Relaxed point defects in K6Fe6SnSi17O48 (P1)

Each is one defect in a periodic cell, named by the atoms that it adds and removes. Nearby atoms may have rearranged, and its site needn't be the most stable one. Unless it was free, the lattice is the bulk crystal's, which may come from another functional.

One O vacancy (Fe6K6O47Si17Sn), relaxed in r2SCAN+U:
77
Lattice="-0.5309 0.2653 8.6425 11.8575 -0.0189 -0.054 3.8454 11.7745 17.3006" pbc="T T T"
O 5.383 0.513 1.813
K 0.779 0.5 2.013
O 9.772 0.653 2.323
O 1.377 1.502 4.461
O 8.762 0.948 4.807
Si 12.661 2.867 4.998
Fe 7.774 2.511 5.054
O 3.987 0.884 5.476
O 6.131 2.271 5.905
O 8.562 3.786 6.158
O 11.909 2.482 6.405
Si 5.191 1.119 6.507
O 10.686 4.51 7.574
K 6.012 4.396 7.692
Si 11.447 3.093 7.843
O 4.678 1.677 7.963
O 3.119 4.583 8.058
O 8.123 0.328 8.207
O 10.535 1.972 8.538
O 0.866 3.377 8.85
Si 3.836 1.297 9.296
Fe 8.851 1.659 9.304
Si 2.326 3.95 9.303
O 7.829 3.185 9.546
O 3.172 2.659 9.883
O 6.704 5.388 10.187
O 2.166 4.926 10.574
Si 7.606 4.161 10.806
Fe 12.959 6.406 10.803
Si 6.139 6.799 10.764
O 9.016 4.82 11.308
O 11.252 6.141 11.556
O 13.723 7.705 11.908
O 6.816 3.483 12.028
O 5.368 6.473 12.16
Si 10.302 5.061 12.264
K 3.86 3.542 12.463
O 11.025 3.638 12.546
O 4.037 8.413 13.343
K 11.242 8.315 13.459
Si 4.814 7.001 13.596
O 9.855 5.68 13.712
O 8.338 8.439 13.815
O 1.385 4.287 13.931
O 3.882 5.865 14.235
O 6.05 7.272 14.611
Fe 2.189 5.57 15.022
Si 7.526 7.82 15.045
Si 9.079 5.218 15.072
O 13.026 7.087 15.267
O 8.347 6.545 15.678
O 12.041 9.366 15.977
O 7.375 8.852 16.282
Si 12.865 8.056 16.541
Si 11.382 10.729 16.581
Fe 6.352 10.315 16.695
O 14.322 8.631 17.005
O 4.609 10.088 17.311
O 7.072 11.716 17.644
O 12.06 7.416 17.772
O 10.554 10.33 17.927
Si 3.715 8.949 18.031
K 9.213 7.6 18.138
O 4.533 7.572 18.289
Si 10.058 10.909 19.372
O 3.214 9.533 19.47
O 6.796 8.117 19.572
O 9.176 9.765 20.056
O 11.329 11.226 20.319
Si 2.427 9.128 20.846
Fe 7.455 9.415 20.754
Si 12.782 11.769 20.823
O 6.263 10.778 20.995
O 13.609 10.463 21.394
Sn 6.07 11.72 22.719
K 14.164 11.54 23.985
O 9.815 11.484 24.074
